Relaxed surfaces of Co2V2O7 (P-1)

Miller indices refer to the conventional cell with roughly a = 4.9 Å, b = 5.4 Å, c = 10.6 Å, alpha = 101.0°, beta = 102.4°, gamma = 98.5°. A slab's termination, or an adsorbate's site, needn't be the most stable one. Unless it was free, the lattice is the bulk crystal's, which may come from another functional.

A (001) slab with O added as an adsorbate (8 Co, 29 O and 8 V atoms, net moment 4.4 μB), relaxed in r2SCAN with the first 28 atoms held:
45
Lattice="6.7215 0 0 -0.6758 7.7506 0 0 0 23.6619" pbc="T T F"
O 0.716 0.38 5.849
O 3.738 4.244 5.848
O 4.568 0.389 6.056
O 0.871 4.257 6.057
Co 5.655 4.353 6.347
Co 2.632 0.484 6.35
V 2.368 3.828 6.737
V 5.39 7.706 6.732
O 2.415 2.188 7.113
O 5.438 6.064 7.093
O 5.547 3.064 7.735
O 1.847 6.943 7.735
O 6.218 0.568 8.497
O 2.522 4.449 8.497
V 5.803 2.219 9.105
V 2.105 6.099 9.106
Co 2.465 2.942 9.866
O 0.404 2.989 9.945
Co 5.488 6.819 9.872
O 3.426 6.868 9.946
O 4.309 2.244 9.988
O 0.611 6.12 9.991
O 6.102 0.609 11.217
O 2.197 1.354 11.174
O 2.405 4.481 11.216
O 5.22 5.228 11.171
Co 4.041 0.655 11.296
Co 0.342 4.529 11.29
V 0.704 1.359 12.025
V 3.741 5.206 12.121
O 0.251 3.004 12.571
O 3.354 6.802 12.674
O 4.129 1.391 13.34
O 0.974 0.559 13.425
O 4.032 4.235 13.423
O 0.337 5.297 13.813
V 0.477 3.654 14.267
V 4.126 0.056 14.575
Co 3.953 2.8 14.622
Co 0.15 6.924 14.679
O 1.995 3.221 14.863
O 5.031 7.122 14.951
O 1.989 6.999 15.074
O 5.862 3.181 15.154
O 3.987 1.386 15.696

A (001) slab with O added as an adsorbate (8 Co, 29 O and 8 V atoms, net moment 0.2 μB), relaxed in r2SCAN with the first 28 atoms held:
45
Lattice="6.7215 0 0 -0.6758 7.7506 0 0 0 23.6619" pbc="T T F"
O 0.716 0.38 5.849
O 3.738 4.244 5.848
O 4.568 0.389 6.056
O 0.871 4.257 6.057
Co 5.655 4.353 6.347
Co 2.632 0.484 6.35
V 2.368 3.828 6.737
V 5.39 7.706 6.732
O 2.415 2.188 7.113
O 5.438 6.064 7.093
O 5.547 3.064 7.735
O 1.847 6.943 7.735
O 6.218 0.568 8.497
O 2.522 4.449 8.497
V 5.803 2.219 9.105
V 2.105 6.099 9.106
Co 2.465 2.942 9.866
O 0.404 2.989 9.945
Co 5.488 6.819 9.872
O 3.426 6.868 9.946
O 4.309 2.244 9.988
O 0.611 6.12 9.991
O 6.102 0.609 11.217
O 2.197 1.354 11.174
O 2.405 4.481 11.216
O 5.22 5.228 11.171
Co 4.041 0.655 11.296
Co 0.342 4.529 11.29
V 3.753 5.149 12.071
V 0.767 1.251 12.17
O -0.076 2.808 12.544
O 3.407 6.846 12.709
O 0.201 7.542 13.024
O 4.018 4.124 13.338
O 0.527 5.009 13.475
O 1.72 1.927 13.819
V 0.632 3.406 14.26
O 4.3 1.205 14.49
Co 3.297 2.777 14.515
Co 0.251 6.525 14.521
V 3.561 7.273 14.478
O 5.082 6.654 14.999
O 2.063 6.77 15.145
O 6.151 3.169 15.278
O 2.123 3.768 15.346

A (001) slab with OH added as an adsorbate (8 Co, 1 H, 29 O and 8 V atoms, net moment 1 μB), relaxed in r2SCAN with the first 28 atoms held:
46
Lattice="6.7215 0 0 -0.6758 7.7506 0 0 0 23.6619" pbc="T T F"
O 0.716 0.38 5.849
O 3.738 4.244 5.848
O 4.568 0.389 6.056
O 0.871 4.257 6.057
Co 5.655 4.353 6.347
Co 2.632 0.484 6.35
V 2.368 3.828 6.737
V 5.39 7.706 6.732
O 2.415 2.188 7.113
O 5.438 6.064 7.093
O 5.547 3.064 7.735
O 1.847 6.943 7.735
O 6.218 0.568 8.497
O 2.522 4.449 8.497
V 5.803 2.219 9.105
V 2.105 6.099 9.106
Co 2.465 2.942 9.866
O 0.404 2.989 9.945
Co 5.488 6.819 9.872
O 3.426 6.868 9.946
O 4.309 2.244 9.988
O 0.611 6.12 9.991
O 6.102 0.609 11.217
O 2.197 1.354 11.174
O 2.405 4.481 11.216
O 5.22 5.228 11.171
Co 4.041 0.655 11.296
Co 0.342 4.529 11.29
V 0.708 1.35 12.026
V 3.732 5.231 12.087
O 0.253 3 12.572
O 3.314 6.843 12.685
O 4.072 1.417 13.34
O 0.962 0.555 13.444
O 4.02 4.342 13.437
O 0.358 5.228 13.909
V 0.466 3.586 14.287
Co 3.947 2.769 14.526
V 3.4 7.634 14.486
Co 0.107 6.903 14.668
O 1.98 3.12 14.901
O 4.887 7.047 14.987
O 5.827 3.088 15.143
O 2.048 6.908 15.157
O 3.909 1.323 15.837
H 3.037 1.263 16.244

A (001) slab (8 Co, 28 O and 8 V atoms), relaxed in r2SCAN with the first 28 atoms held:
44
Lattice="6.7215 0 0 -0.6758 7.7506 0 0 0 23.6619" pbc="T T F"
O 0.716 0.38 5.849
O 3.738 4.244 5.848
O 4.568 0.389 6.056
O 0.871 4.257 6.057
Co 5.655 4.353 6.347
Co 2.632 0.484 6.35
V 2.368 3.828 6.737
V 5.39 7.706 6.732
O 2.415 2.188 7.113
O 5.438 6.064 7.093
O 5.547 3.064 7.735
O 1.847 6.943 7.735
O 6.218 0.568 8.497
O 2.522 4.449 8.497
V 5.803 2.219 9.105
V 2.105 6.099 9.106
Co 2.465 2.942 9.866
O 0.404 2.989 9.945
Co 5.488 6.819 9.872
O 3.426 6.868 9.946
O 4.309 2.244 9.988
O 0.611 6.12 9.991
O 6.102 0.609 11.217
O 2.197 1.354 11.174
O 2.405 4.481 11.216
O 5.22 5.228 11.171
Co 4.041 0.655 11.296
Co 0.342 4.529 11.29
V 0.703 1.379 12.056
V 3.725 5.249 12.056
O 0.29 3.031 12.665
O 3.308 6.899 12.665
O 0.96 0.536 13.427
O 3.983 4.407 13.427
O 4.096 1.411 14.043
O 0.398 5.285 14.07
V 0.444 3.643 14.43
V 3.466 7.523 14.423
Co 3.878 3.113 14.81
Co 0.179 6.997 14.814
O 1.941 3.208 15.106
O 4.963 7.093 15.104
O 5.793 3.219 15.313
O 2.096 7.109 15.313

A (001) slab (8 Co, 28 O and 8 V atoms), relaxed in HSE06+D4 with the first 28 atoms held:
44
Lattice="6.7215 0 0 -0.6758 7.7506 0 0 0 23.6619" pbc="T T F"
O 0.716 0.38 5.849
O 3.738 4.244 5.848
O 4.568 0.389 6.056
O 0.871 4.257 6.057
Co 5.655 4.353 6.347
Co 2.632 0.484 6.35
V 2.368 3.828 6.737
V 5.39 7.706 6.732
O 2.415 2.188 7.113
O 5.438 6.064 7.093
O 5.547 3.064 7.735
O 1.847 6.943 7.735
O 6.218 0.568 8.497
O 2.522 4.449 8.497
V 5.803 2.219 9.105
V 2.105 6.099 9.106
Co 2.465 2.942 9.866
O 0.404 2.989 9.945
Co 5.488 6.819 9.872
O 3.426 6.868 9.946
O 4.309 2.244 9.988
O 0.611 6.12 9.991
O 6.102 0.609 11.217
O 2.197 1.354 11.174
O 2.405 4.481 11.216
O 5.22 5.228 11.171
Co 4.041 0.655 11.296
Co 0.342 4.529 11.29
V 0.713 1.342 12.04
V 3.736 5.212 12.039
O 0.302 2.959 12.666
O 3.322 6.829 12.666
O 0.977 0.476 13.365
O 4.002 4.348 13.365
O 4.127 1.345 13.997
O 0.428 5.219 14.019
V 0.457 3.601 14.405
V 3.479 7.48 14.399
Co 3.885 3.062 14.8
Co 0.185 6.944 14.803
O 1.924 3.16 15.084
O 4.946 7.043 15.082
O 5.832 3.194 15.293
O 2.134 7.082 15.292

A (001) slab with OH added as an adsorbate (8 Co, 1 H, 29 O and 8 V atoms, net moment 1 μB), relaxed in HSE06+D4 with the first 28 atoms held:
46
Lattice="6.7215 0 0 -0.6758 7.7506 0 0 0 23.6619" pbc="T T F"
O 0.716 0.38 5.849
O 3.738 4.244 5.848
O 4.568 0.389 6.056
O 0.871 4.257 6.057
Co 5.655 4.353 6.347
Co 2.632 0.484 6.35
V 2.368 3.828 6.737
V 5.39 7.706 6.732
O 2.415 2.188 7.113
O 5.438 6.064 7.093
O 5.547 3.064 7.735
O 1.847 6.943 7.735
O 6.218 0.568 8.497
O 2.522 4.449 8.497
V 5.803 2.219 9.105
V 2.105 6.099 9.106
Co 2.465 2.942 9.866
O 0.404 2.989 9.945
Co 5.488 6.819 9.872
O 3.426 6.868 9.946
O 4.309 2.244 9.988
O 0.611 6.12 9.991
O 6.102 0.609 11.217
O 2.197 1.354 11.174
O 2.405 4.481 11.216
O 5.22 5.228 11.171
Co 4.041 0.655 11.296
Co 0.342 4.529 11.29
V 0.716 1.328 12.007
V 3.75 5.148 12.082
O 0.316 2.969 12.599
O 3.355 6.71 12.734
O 4.036 4.147 13.342
O 0.966 0.495 13.369
O 4.104 1.335 13.379
O 0.397 5.152 14.017
V 0.501 3.529 14.312
Co 3.928 2.755 14.548
V 3.42 7.614 14.456
Co 0.103 6.897 14.7
O 2.024 3.054 14.923
O 4.873 7.053 15.027
O 5.854 3.018 15.106
O 2.071 6.957 15.158
O 3.908 1.395 15.774
H 3.017 1.373 16.14
